Relaxed structures from a DFT study of interstitial H near the interface of amorphous HfO2 on amorphous SiO2

They can include metastable forms and reference structures, such as a clean host or a free molecule. Learned potentials proposed many of the starting structures, and made any amorphous part.

A periodic cell (HHf40O150Si35, net moment 1 μB), relaxed in r2SCAN:
226
Lattice="11 0 0 0 11 0 0 0 24.3671" pbc="T T T"
O 7.041 3.695 0.088
Si 7.994 2.375 0.202
Hf 8.034 7.355 0.165
Hf 3.288 10.76 0.249
O 0.776 8.693 0.504
O 1.207 3.276 0.569
O 7.02 1.254 0.933
Hf 4.331 7.6 0.911
O 9.316 2.799 1.09
O 1.558 0.288 1.247
Hf 10.597 4.626 1.157
O 6.245 8.019 1.248
Hf 10.774 10.323 1.268
O 9.041 8.716 1.419
O 8.714 5.817 1.482
Hf 7.255 10.097 1.501
O 3.932 0.867 1.892
O 3.397 9.253 1.885
O 9.045 0.154 1.967
Hf 2.205 2.118 2.098
O 0.641 5.894 2.288
O 4.179 3.358 2.52
O 3.444 6.68 2.471
Hf 5.651 1.931 2.716
O 5.811 10.796 2.912
O 0.218 1.494 3.001
O 7.38 2.998 2.971
O 0.21 9.118 2.969
Hf 9.267 1.891 3.118
O 9.819 4.133 3.236
Hf 7.887 4.957 3.206
Hf 1.661 7.595 3.224
O 7.551 9.178 3.332
O 1.573 3.545 3.409
Hf 9.326 8.29 3.447
H 1.462 10.231 3.473
Hf 3.61 10.445 3.531
O 5.966 5.492 3.618
Hf 3.991 5.052 3.676
O 2.639 1.149 3.993
Hf 0.379 5.004 4.346
O 8.327 6.674 4.308
O 8.197 0.598 4.357
O 10.921 7.109 4.428
O 2.768 8.68 4.515
O 2.197 5.981 4.598
O 5.447 1.681 4.668
Hf 6.626 10.162 4.845
Hf 1.125 2.012 5.026
O 9.99 2.339 5.195
O 4.629 10.202 5.22
O 3.885 3.877 5.333
O 9.318 9.092 5.333
O 7.639 4.436 5.432
O 6.141 8.21 5.434
O 4.495 6.287 5.588
O 0.299 0.18 5.706
Hf 6.553 6.252 5.67
O 1.272 3.897 5.839
O 10.171 5.304 6.047
Hf 9.202 0.344 6.087
Hf 4.133 8.37 6.15
Hf 4.457 2.187 6.338
Hf 9.853 7.309 6.256
O 2.428 1.65 6.649
Hf 9.066 3.624 6.581
Hf 2.768 5.163 6.604
O 7.291 10.66 6.688
O 8.043 6.806 7.057
O 8.374 1.833 7.165
O 0.483 8.048 7.15
Hf 0.831 10.094 7.263
O 2.779 9.722 7.364
O 4.89 0.558 7.542
O 3.167 7.026 7.469
O 5.914 2.89 7.592
O 9.799 10.32 7.777
O 5.094 8.751 7.913
O 0.005 3.054 8.015
O 3.425 3.702 7.954
O 1.262 5.516 8.036
O 5.829 5.775 8.09
Hf 6.768 0.987 8.239
Hf 1.832 2.257 8.522
O 8.791 4.25 8.495
O 0.885 0.474 8.722
Hf 1.683 7.417 8.813
Hf 7.786 6.044 8.95
Hf 4.029 10.34 8.96
Hf 5.114 4.015 9.242
Hf 10.822 4.638 9.234
O 9.793 6.513 9.234
Hf 4.907 7.369 9.348
O 3.336 1.278 9.508
O 0.43 8.949 9.595
O 6.101 10.456 9.603
O 8.435 1.131 9.656
O 3.191 8.493 9.68
O 6.942 7.605 9.821
Hf 10.085 10.816 9.75
O 3.787 5.794 9.931
O 5.972 2.211 10.049
O 6.873 4.641 10.204
O 1.388 3.546 10.283
O 1.065 6.275 10.508
Hf 7.977 2.927 10.581
O 9.059 9.275 10.662
O 9.841 3.721 10.9
Hf 10.408 7.68 10.894
O 3.995 3.644 11.016
Hf 7.053 9.36 11.005
O 10.82 0.914 11.167
O 5.126 8.328 11.301
O 3.893 10.583 11.269
Hf 4.192 1.671 11.393
Hf 2.593 5.069 11.454
Hf 0.269 2.632 11.903
O 8.976 6.639 11.903
Si 4.178 9.303 12.21
O 7.344 10.894 12.179
O 2.368 1.889 12.339
O 7.848 2.446 12.445
O 0.347 7.929 12.58
O 5.425 1.569 12.909
O 1.043 4.363 12.977
O 3.487 5.917 13.004
O 7.262 8.212 12.99
O 2.924 8.694 13.026
Si 6.992 1.198 13.053
Si 8.396 7.056 13.328
O 5.211 9.743 13.417
Si 1.85 1.439 13.844
O 0.326 1.933 13.789
O 1.977 10.867 14.01
Si 0.057 7.632 14.13
O 7.708 5.859 14.163
Si 6.165 8.675 14.158
O 9.659 4.172 14.26
O 9.451 7.801 14.317
Si 0.254 4.585 14.426
Si 4.322 6.046 14.372
O 5.362 7.312 14.424
Si 2.306 9.358 14.386
O 7.416 0.932 14.591
O 5.067 4.616 14.599
O 0.438 6.167 14.653
O 2.803 2.179 14.897
O 0.967 8.67 14.955
Si 8.408 4.761 15.137
O 7.042 9.392 15.313
O 3.398 9.312 15.576
O 7.227 3.806 15.74
O 3.468 6.294 15.748
O 0.714 3.91 15.82
Si 7.653 10.865 15.756
Si 5.61 3.914 15.963
O 9.206 10.927 16.242
O 4.952 2.46 16.279
Si 3.4 2.014 16.387
O 9.131 5.454 16.405
O 0.307 1.458 16.847
O 3.098 0.528 16.918
O 6.833 0.29 17.075
Si 0.899 2.97 17.116
Si 3.36 9.954 17.057
O 5.082 4.834 17.212
Si 4.21 6.216 17.196
Si 10.009 0.673 17.445
O 2.503 2.942 17.372
O 5.326 7.366 17.437
O 4.767 9.844 17.763
Si 8.938 5.725 17.976
O 2.357 9.098 17.99
O 9.156 1.817 18.249
O 7.627 6.567 18.219
Si 6.174 10.387 18.219
O 3.107 6.5 18.349
O 0.164 3.488 18.473
O 10.206 6.554 18.511
Si 6.445 7.538 18.594
O 7.026 9.052 18.566
O 10.375 10.575 18.583
O 8.714 4.346 18.779
Si 9.695 3.114 19.073
Si 2.598 7.889 19.054
O 5.982 0.28 19.529
O 1.217 7.59 19.769
Si 10.671 7.228 19.894
O 5.897 7.127 20.065
Si 9.902 10.208 20.093
O 3.639 8.387 20.209
O 9.873 8.601 20.234
O 8.435 10.784 20.442
Si 7.031 0.526 20.711
O 9.685 2.879 20.691
O 7.214 2.114 20.823
O 10.446 6.164 21.104
Si 4.722 7.561 21.094
O 10.944 10.904 21.127
Si 8.372 2.871 21.651
O 3.941 6.28 21.703
O 7.827 4.342 22.026
O 6.352 10.981 22.061
O 5.412 8.502 22.244
Si 0.437 0.328 22.597
O 0.99 1.868 22.602
O 1.034 7.49 22.589
O 5.21 4.225 22.67
Si 10.654 6.575 22.662
O 2.6 4.11 22.78
Si 3.882 5.142 22.873
O 1.733 10.277 22.936
Si 6.128 9.732 23.026
O 8.555 2.06 23.062
Si 6.693 4.635 23.161
O 9.422 7.453 23.169
Si 1.975 2.8 23.518
Si 1.601 8.664 23.507
O 6.765 6.169 23.576
O 10.775 5.331 23.701
O 3.186 8.604 23.845
O 7.495 9.341 23.811
O 10.414 10.997 23.776
O 3.102 1.786 24.098
O 3.933 5.922 24.281
O 5.241 10.256 24.298

A periodic cell (HHf40O150Si35, net moment 1 μB), relaxed in r2SCAN:
226
Lattice="11 0 0 0 11 0 0 0 24.3671" pbc="T T T"
O 7.165 3.852 0.092
Si 8.007 2.457 0.185
Hf 8.068 7.487 0.178
Hf 3.386 10.751 0.21
O 1.423 3.18 0.489
O 6.966 1.387 0.882
Hf 4.382 7.581 0.913
O 0.967 8.727 0.877
O 9.352 2.829 1.067
O 1.677 0.335 1.198
Hf 10.873 4.371 1.179
O 6.264 8.111 1.155
O 9.177 8.941 1.299
Hf 7.25 10.189 1.422
Hf 10.762 10.568 1.406
O 8.935 0.304 1.916
O 4.018 0.922 1.857
O 8.6 6.357 1.867
O 3.606 9.326 1.856
Hf 2.298 2.08 2.111
O 0.725 5.798 2.233
O 3.441 6.711 2.446
O 4.117 3.397 2.521
Hf 5.652 1.997 2.701
O 0.101 1.333 2.844
O 5.891 10.845 2.927
O 7.371 3.069 2.971
Hf 1.512 7.65 3.032
Hf 9.185 1.944 3.126
O 9.804 4.174 3.169
Hf 9.292 8.09 3.218
O 7.556 9.1 3.157
O 0.123 9.457 3.24
O 1.398 3.431 3.335
Hf 7.884 5.05 3.3
Hf 3.756 10.453 3.506
Hf 3.989 5.135 3.676
O 5.956 5.515 3.661
O 2.512 0.997 3.912
H 0.219 9.995 4.054
O 8.158 0.6 4.33
Hf 0.377 5.028 4.319
O 10.885 7.128 4.332
O 2.708 8.825 4.39
O 8.301 6.671 4.492
O 5.288 1.734 4.611
O 2.173 5.98 4.567
Hf 6.753 9.979 4.788
Hf 1.086 1.975 4.975
O 9.989 2.311 5.152
O 9.139 9.089 5.234
O 4.755 10.141 5.183
O 3.822 3.88 5.299
O 6.124 8.107 5.421
O 7.632 4.406 5.477
O 0.256 0.084 5.57
O 4.439 6.269 5.579
O 1.238 3.866 5.78
Hf 6.51 6.184 5.807
Hf 9.157 0.322 6.049
O 10.154 5.314 5.997
Hf 9.739 7.346 6.133
Hf 4.073 8.361 6.061
Hf 4.409 2.21 6.325
O 2.369 1.625 6.589
Hf 9.11 3.616 6.589
Hf 2.716 5.158 6.558
O 7.274 10.632 6.658
O 8.352 1.827 7.12
O 8.043 6.811 7.12
O 0.411 8.047 7.08
Hf 0.809 10.068 7.186
O 2.754 9.713 7.299
O 3.103 7.026 7.415
O 4.851 0.55 7.497
O 5.888 2.878 7.566
O 9.786 10.3 7.719
O 5.046 8.719 7.842
O 3.39 3.673 7.913
O 10.979 3.051 7.979
O 1.221 5.498 8.014
O 5.829 5.755 8.023
Hf 6.738 0.958 8.18
Hf 1.803 2.235 8.489
O 8.78 4.228 8.493
O 0.852 0.454 8.643
Hf 1.624 7.408 8.75
Hf 4.001 10.319 8.904
Hf 7.79 6.028 8.978
Hf 5.09 3.99 9.215
Hf 10.811 4.621 9.24
O 9.775 6.466 9.305
Hf 4.871 7.36 9.298
O 3.299 1.251 9.475
O 6.067 10.424 9.549
O 8.408 1.095 9.606
O 3.153 8.471 9.626
O 0.395 8.935 9.562
Hf 10.065 10.779 9.697
O 6.899 7.584 9.799
O 3.799 5.757 9.891
O 5.942 2.18 10.019
O 6.842 4.609 10.176
O 1.373 3.522 10.255
Hf 7.962 2.892 10.532
O 1.074 6.27 10.488
O 9.035 9.246 10.63
O 9.826 3.675 10.883
Hf 10.409 7.673 10.903
O 3.971 3.615 10.986
Hf 7.026 9.343 10.966
O 10.818 0.886 11.101
O 3.868 10.562 11.24
O 5.094 8.31 11.267
Hf 4.187 1.641 11.359
Hf 2.585 5.053 11.425
Hf 0.263 2.589 11.878
O 8.993 6.625 11.931
O 7.321 10.883 12.123
Si 4.164 9.289 12.187
O 2.361 1.863 12.315
O 7.835 2.427 12.399
O 0.36 7.941 12.578
O 5.416 1.55 12.886
O 1.017 4.339 12.945
Si 6.985 1.18 13.014
O 3.472 5.887 12.986
O 7.262 8.204 12.964
O 2.931 8.674 13.03
Si 8.405 7.069 13.344
O 5.211 9.737 13.381
Si 1.853 1.418 13.824
O 0.319 1.886 13.759
O 2.005 10.851 14.015
Si 0.067 7.634 14.126
Si 6.157 8.665 14.125
O 7.719 5.896 14.213
O 9.639 4.174 14.262
O 9.464 7.832 14.316
Si 0.239 4.575 14.397
Si 4.313 6.038 14.352
O 5.346 7.307 14.38
Si 2.329 9.342 14.395
O 7.458 0.902 14.537
O 5.072 4.618 14.592
O 0.431 6.156 14.627
O 2.798 2.179 14.872
O 0.99 8.653 14.964
Si 8.416 4.777 15.167
O 7.039 9.371 15.282
O 3.419 9.296 15.59
O 3.471 6.301 15.734
Si 7.644 10.848 15.724
O 7.228 3.825 15.759
O 0.707 3.88 15.779
Si 5.607 3.926 15.964
O 4.943 2.474 16.267
O 9.175 10.891 16.283
Si 3.394 2.016 16.364
O 9.166 5.444 16.438
O 0.286 1.433 16.84
O 3.106 0.526 16.888
O 6.754 0.297 16.986
Si 0.881 2.95 17.084
Si 3.354 9.955 17.066
O 5.074 4.846 17.21
Si 4.219 6.238 17.182
O 2.483 2.929 17.35
O 5.356 7.374 17.404
Si 10.003 0.643 17.467
O 4.734 9.846 17.826
Si 8.957 5.714 18.011
O 2.329 9.112 17.991
O 7.668 6.6 18.221
Si 6.165 10.413 18.181
O 9.147 1.791 18.263
O 3.121 6.538 18.337
O 0.143 3.488 18.43
O 7.043 9.089 18.509
O 10.234 6.49 18.607
Si 6.473 7.57 18.562
O 10.399 10.564 18.618
O 8.69 4.325 18.787
Si 9.692 3.101 19.063
Si 2.602 7.913 19.061
O 6.038 0.35 19.464
O 1.246 7.6 19.823
O 5.924 7.181 20.039
Si 10.708 7.2 19.971
Si 9.917 10.178 20.125
O 3.655 8.418 20.198
O 9.878 8.567 20.266
O 8.456 10.78 20.444
Si 7.067 0.568 20.667
O 9.738 2.881 20.682
O 7.268 2.154 20.791
Si 4.747 7.598 21.073
O 10.571 6.149 21.205
O 10.945 10.836 21.198
Si 8.417 2.907 21.634
O 3.988 6.3 21.676
O 6.348 0.022 21.991
O 7.913 4.398 21.988
O 5.423 8.547 22.222
O 1.082 1.802 22.565
O 5.327 4.282 22.633
Si 0.464 0.284 22.651
O 2.716 4.069 22.706
Si 3.965 5.147 22.834
Si 10.704 6.497 22.784
O 1.081 7.395 22.902
Si 6.174 9.778 22.969
O 8.558 2.104 23.051
Si 6.797 4.732 23.128
O 1.683 10.178 23.056
O 9.497 7.422 23.227
Si 2.16 2.706 23.399
O 6.867 6.264 23.537
O 7.561 9.404 23.723
O 10.736 5.21 23.79
Si 1.617 8.625 23.761
O 10.446 0.081 23.865
O 3.308 1.678 23.857
O 3.238 8.597 23.894
O 3.991 5.902 24.254
O 5.347 10.334 24.263

A periodic cell (HHf40O150Si35, net moment 1 μB), relaxed in r2SCAN:
226
Lattice="11 0 0 0 11 0 0 0 24.3671" pbc="T T T"
O 7.061 3.688 0.082
Si 8.012 2.371 0.208
Hf 8.059 7.322 0.21
Hf 3.283 10.751 0.24
O 1.277 3.27 0.528
O 0.828 8.755 0.535
O 7.003 1.277 0.936
Hf 4.331 7.602 0.881
O 9.351 2.727 1.12
Hf 10.616 4.58 1.108
O 8.779 5.609 1.237
O 6.231 8.015 1.222
O 1.574 0.393 1.271
Hf 10.768 10.378 1.299
O 9.069 8.771 1.354
Hf 7.251 10.1 1.462
O 4.023 0.892 1.855
O 3.422 9.31 1.857
O 8.978 0.173 1.954
Hf 2.391 2.2 2.004
O 0.651 5.837 2.271
O 4.128 3.406 2.526
O 3.453 6.722 2.465
Hf 5.671 1.968 2.714
O 5.833 10.802 2.942
O 7.351 3.084 2.976
O 0.199 9.139 2.975
Hf 7.96 5.166 3.146
Hf 9.103 1.928 3.167
Hf 1.608 7.613 3.209
O 10.978 0.89 3.272
O 1.22 3.245 3.297
O 9.745 4.149 3.25
O 7.524 9.124 3.275
Hf 9.304 8.263 3.369
Hf 3.723 10.47 3.497
O 6.021 5.545 3.637
H 0.028 0.011 3.694
Hf 4.074 5.162 3.701
O 2.54 1.043 3.88
Hf 0.351 4.959 4.315
O 8.107 0.626 4.369
O 10.914 7.087 4.386
O 2.749 8.751 4.441
O 2.187 5.933 4.543
O 8.335 6.671 4.51
O 5.333 1.708 4.628
Hf 6.663 10.053 4.853
Hf 1.115 1.929 5.026
O 9.972 2.319 5.17
O 4.672 10.178 5.22
O 3.874 3.877 5.292
O 9.226 9.112 5.338
O 6.124 8.155 5.462
O 7.587 4.401 5.553
O 4.474 6.272 5.566
O 0.282 0.131 5.771
O 1.29 3.851 5.755
Hf 6.569 6.189 5.775
O 10.176 5.269 6.025
Hf 9.177 0.303 6.093
Hf 4.111 8.362 6.121
Hf 9.781 7.296 6.181
Hf 4.449 2.211 6.348
O 2.432 1.637 6.622
Hf 9.066 3.604 6.598
Hf 2.745 5.138 6.564
O 7.268 10.638 6.697
O 8.055 6.808 7.135
O 0.431 8 7.125
O 8.372 1.804 7.169
Hf 0.783 10.025 7.331
O 3.12 7.013 7.408
O 2.748 9.713 7.354
O 4.875 0.554 7.532
O 5.916 2.878 7.601
O 9.751 10.323 7.804
O 3.428 3.684 7.918
O 5.064 8.726 7.893
O 0.006 3.038 7.988
O 1.26 5.468 8.027
O 5.84 5.767 8.069
Hf 6.754 0.969 8.233
Hf 1.822 2.231 8.508
O 8.789 4.222 8.524
O 0.859 0.468 8.745
Hf 1.669 7.374 8.78
Hf 4.012 10.322 8.939
Hf 7.806 6.031 8.996
Hf 5.107 4.005 9.234
Hf 10.822 4.606 9.24
O 9.801 6.469 9.29
Hf 4.906 7.359 9.346
O 3.327 1.261 9.494
O 0.426 8.93 9.546
O 6.087 10.433 9.592
O 8.419 1.129 9.666
O 3.178 8.459 9.656
O 6.934 7.595 9.831
Hf 10.049 10.829 9.77
O 3.792 5.771 9.9
O 5.96 2.197 10.05
O 6.85 4.633 10.216
O 1.383 3.514 10.271
O 1.082 6.261 10.504
Hf 7.966 2.925 10.581
O 9.058 9.262 10.665
O 9.841 3.694 10.909
Hf 10.424 7.68 10.894
O 3.984 3.628 11.002
Hf 7.046 9.352 11.005
O 10.798 0.886 11.209
O 5.116 8.316 11.297
O 3.878 10.566 11.255
Hf 4.191 1.654 11.378
Hf 2.592 5.056 11.444
Hf 0.273 2.611 11.909
O 8.995 6.642 11.915
Si 4.175 9.296 12.206
O 7.344 10.898 12.161
O 2.368 1.875 12.334
O 7.828 2.453 12.446
O 0.363 7.946 12.576
O 5.413 1.552 12.903
Si 6.983 1.194 13.045
O 1.05 4.356 12.963
O 3.496 5.911 12.98
O 7.272 8.214 12.987
O 2.933 8.688 13.038
Si 8.412 7.068 13.337
O 5.221 9.743 13.401
Si 1.864 1.438 13.848
O 0.339 1.93 13.799
O 1.998 10.868 14.025
Si 0.072 7.642 14.125
O 9.664 4.17 14.247
O 7.726 5.876 14.179
Si 6.168 8.675 14.151
O 9.468 7.824 14.317
Si 0.259 4.585 14.412
Si 4.326 6.045 14.353
O 5.364 7.311 14.405
Si 2.326 9.358 14.399
O 7.417 0.926 14.578
O 5.075 4.618 14.586
O 0.442 6.168 14.63
O 2.818 2.193 14.889
O 0.988 8.666 14.963
Si 8.423 4.761 15.138
O 7.042 9.39 15.309
O 3.424 9.315 15.586
O 7.233 3.814 15.737
O 3.464 6.297 15.722
O 0.723 3.916 15.807
Si 7.647 10.867 15.752
Si 5.615 3.927 15.957
O 4.955 2.477 16.283
O 9.195 10.936 16.253
Si 3.403 2.027 16.384
O 9.164 5.429 16.408
O 0.3 1.47 16.845
O 3.099 0.538 16.904
O 6.807 0.3 17.054
Si 0.897 2.982 17.108
Si 3.363 9.967 17.064
O 5.085 4.859 17.197
Si 4.203 6.234 17.173
Si 10.004 0.687 17.45
O 2.5 2.949 17.368
O 5.307 7.397 17.41
O 4.749 9.87 17.81
Si 8.934 5.734 17.969
O 2.345 9.109 17.98
O 7.608 6.574 18.146
O 9.151 1.835 18.25
Si 6.173 10.407 18.22
O 3.096 6.51 18.323
O 0.157 3.511 18.459
O 10.184 6.582 18.513
O 7.03 9.067 18.542
Si 6.443 7.554 18.556
O 10.378 10.593 18.588
O 8.709 4.368 18.795
Si 2.591 7.896 19.038
Si 9.694 3.133 19.073
O 6.009 0.313 19.522
O 1.214 7.597 19.759
Si 10.668 7.241 19.897
O 5.906 7.137 20.029
Si 9.91 10.221 20.098
O 3.639 8.386 20.188
O 9.875 8.615 20.243
O 8.448 10.803 20.448
Si 7.046 0.549 20.716
O 9.704 2.889 20.69
O 7.232 2.136 20.841
O 10.459 6.17 21.099
Si 4.734 7.568 21.064
O 10.956 10.908 21.133
Si 8.399 2.888 21.662
O 3.969 6.282 21.679
O 7.869 4.363 22.041
O 6.359 10.994 22.054
O 5.415 8.515 22.209
Si 0.456 0.341 22.596
O 1.038 1.869 22.57
O 1.029 7.516 22.596
O 2.647 4.102 22.724
O 5.248 4.232 22.659
Si 10.68 6.55 22.664
Si 3.917 5.144 22.847
O 1.751 10.293 22.938
Si 6.134 9.733 23.006
O 8.59 2.071 23.07
Si 6.725 4.652 23.168
O 9.443 7.393 23.208
Si 2.026 2.804 23.472
Si 1.604 8.681 23.512
O 6.758 6.187 23.578
O 10.885 5.284 23.655
O 10.445 0.03 23.789
O 3.195 8.61 23.825
O 7.492 9.336 23.793
O 3.157 1.809 24.092
O 3.935 5.916 24.263
O 5.236 10.265 24.271

A periodic cell (HHf40O150Si35, charge -1), relaxed in r2SCAN:
226
Lattice="11 0 0 0 11 0 0 0 24.3671" pbc="T T T"
O 7.252 3.857 0.094
Hf 8.011 7.468 0.141
Si 8.115 2.47 0.199
Hf 3.439 10.804 0.175
O 1.556 3.23 0.457
O 7.083 1.386 0.876
Hf 4.367 7.561 0.906
O 1.05 8.744 0.873
O 1.723 0.496 1.114
O 9.456 2.832 1.092
O 6.234 8.119 1.105
Hf 0.016 4.394 1.284
O 8.982 8.888 1.291
Hf 7.277 10.206 1.395
Hf 10.926 10.562 1.576
O 4.047 0.972 1.817
O 3.769 9.357 1.796
O 8.492 6.363 1.884
O 9.021 0.256 1.971
Hf 2.387 2.185 2.104
O 0.634 6.021 2.25
O 3.411 6.764 2.476
O 4.139 3.429 2.554
Hf 5.677 1.973 2.746
H 1.797 9.916 2.904
O 5.92 10.917 2.896
O 0.151 1.291 2.983
O 7.395 3.061 2.959
Hf 9.193 1.917 3.128
O 1.316 3.609 3.094
Hf 1.463 7.883 3.097
O 10.819 9.148 3.055
O 9.795 4.219 3.185
Hf 9.107 8.098 3.2
O 7.432 9.112 3.2
Hf 7.866 5.03 3.301
Hf 3.543 10.401 3.463
Hf 3.969 5.184 3.687
O 5.942 5.534 3.668
O 2.612 1.183 3.937
O 8.126 0.611 4.342
Hf 0.35 5.094 4.325
O 10.848 7.147 4.374
O 8.255 6.658 4.524
O 2.725 8.659 4.513
O 2.167 5.958 4.626
O 5.408 1.757 4.679
Hf 6.637 10.08 4.776
Hf 1.041 1.924 4.973
O 9.944 2.309 5.139
O 4.633 10.161 5.133
O 3.833 3.884 5.309
O 9.073 9.096 5.277
O 7.599 4.397 5.498
O 6.097 8.156 5.453
O 4.441 6.274 5.593
O 0.244 0.133 5.686
O 1.227 3.821 5.691
Hf 6.51 6.21 5.792
Hf 9.136 0.271 6.041
O 10.14 5.311 6.024
Hf 9.722 7.374 6.138
Hf 4.092 8.361 6.099
Hf 4.398 2.199 6.317
Hf 2.712 5.151 6.546
O 2.358 1.608 6.607
Hf 9.087 3.6 6.574
O 7.219 10.644 6.662
O 8.358 1.8 7.132
O 8.023 6.81 7.132
O 0.401 8.033 7.103
Hf 0.782 10.059 7.247
O 2.729 9.687 7.356
O 4.828 0.541 7.518
O 3.145 6.994 7.464
O 5.873 2.863 7.586
O 9.748 10.27 7.754
O 3.377 3.661 7.926
O 5.05 8.73 7.897
O 10.992 3.047 7.972
O 1.216 5.491 8.004
O 5.813 5.743 8.049
Hf 6.728 0.954 8.178
Hf 1.804 2.217 8.485
O 8.773 4.206 8.502
O 0.822 0.453 8.7
Hf 1.631 7.399 8.749
Hf 3.994 10.308 8.931
Hf 7.779 6.01 8.973
Hf 5.077 3.979 9.219
Hf 10.807 4.609 9.229
O 9.761 6.45 9.322
Hf 4.862 7.341 9.315
O 3.288 1.239 9.505
O 8.397 1.093 9.62
O 0.394 8.925 9.571
O 6.07 10.428 9.572
O 3.148 8.451 9.667
Hf 10.038 10.777 9.722
O 6.896 7.561 9.821
O 3.791 5.739 9.914
O 5.931 2.176 10.044
O 6.833 4.598 10.189
O 1.367 3.512 10.263
Hf 7.96 2.892 10.531
O 1.07 6.259 10.485
O 9.031 9.224 10.643
O 9.829 3.664 10.886
Hf 10.413 7.658 10.903
O 3.963 3.602 11.008
Hf 7.021 9.328 10.964
O 10.776 0.86 11.158
O 5.099 8.3 11.292
O 3.873 10.554 11.267
Hf 4.203 1.635 11.369
Hf 2.576 5.039 11.426
Hf 0.263 2.574 11.875
O 9.017 6.606 11.963
O 7.329 10.862 12.134
Si 4.171 9.28 12.208
O 2.362 1.844 12.323
O 7.842 2.416 12.401
O 0.371 7.941 12.582
O 5.43 1.533 12.907
O 1.01 4.331 12.945
Si 7.002 1.165 13.017
O 3.468 5.878 12.991
O 7.271 8.19 12.973
O 2.939 8.671 13.056
Si 8.42 7.068 13.363
O 5.218 9.728 13.405
Si 1.852 1.412 13.831
O 0.323 1.893 13.772
O 1.987 10.844 14.043
Si 0.077 7.629 14.127
Si 6.169 8.651 14.133
O 7.731 5.906 14.249
O 9.633 4.162 14.271
O 9.477 7.842 14.33
Si 0.234 4.563 14.392
Si 4.312 6.031 14.35
O 5.35 7.296 14.387
Si 2.334 9.338 14.417
O 7.506 0.882 14.533
O 5.075 4.613 14.597
O 0.423 6.145 14.624
O 2.805 2.167 14.879
O 1.003 8.631 14.982
Si 8.426 4.774 15.187
O 7.06 9.351 15.288
O 3.425 9.303 15.613
O 3.467 6.295 15.73
Si 7.66 10.831 15.726
O 7.231 3.827 15.777
O 0.713 3.87 15.771
Si 5.609 3.929 15.972
O 4.939 2.482 16.285
O 9.175 10.867 16.335
Si 3.392 2.016 16.374
O 9.194 5.424 16.456
O 3.102 0.529 16.909
O 0.283 1.428 16.859
O 6.728 0.293 16.95
Si 0.875 2.951 17.082
Si 3.351 9.958 17.09
O 5.079 4.859 17.213
Si 4.214 6.244 17.177
O 2.476 2.932 17.354
O 5.337 7.393 17.396
Si 10.011 0.633 17.507
O 4.722 9.864 17.871
Si 8.95 5.715 18.022
O 2.325 9.105 18.004
O 7.659 6.615 18.163
Si 6.165 10.432 18.174
O 9.148 1.79 18.282
O 3.111 6.527 18.328
O 0.126 3.511 18.41
Si 6.47 7.583 18.542
O 7.04 9.103 18.494
O 10.21 6.483 18.655
O 10.433 10.577 18.671
O 8.663 4.325 18.791
Si 9.688 3.114 19.064
Si 2.598 7.898 19.067
O 6.074 0.409 19.427
O 1.244 7.584 19.826
O 5.94 7.179 20.017
Si 10.711 7.184 20.018
O 3.659 8.387 20.197
Si 9.93 10.174 20.174
O 9.892 8.56 20.304
O 8.453 10.764 20.426
Si 7.089 0.588 20.65
O 9.777 2.914 20.679
O 7.324 2.163 20.798
Si 4.769 7.584 21.068
O 10.604 6.128 21.246
O 10.904 10.835 21.285
Si 8.467 2.922 21.646
O 4.05 6.268 21.671
O 6.34 0.037 21.946
O 7.92 4.4 21.985
O 5.431 8.569 22.182
O 1.038 1.794 22.624
O 2.726 4.051 22.618
Si 0.444 0.266 22.748
O 5.33 4.215 22.674
Si 3.976 5.112 22.829
Si 10.754 6.462 22.837
O 1.095 7.42 22.902
Si 6.186 9.796 22.933
O 8.655 2.125 23.054
Si 6.8 4.705 23.134
O 1.718 10.189 23.054
O 9.506 7.333 23.272
Si 2.195 2.694 23.354
O 6.787 6.247 23.499
O 3.385 1.664 23.694
Si 1.669 8.642 23.748
O 7.569 9.385 23.651
O 10.851 5.192 23.847
O 3.289 8.603 23.859
O 10.479 10.985 23.982
O 3.946 5.862 24.25
O 5.398 10.401 24.222
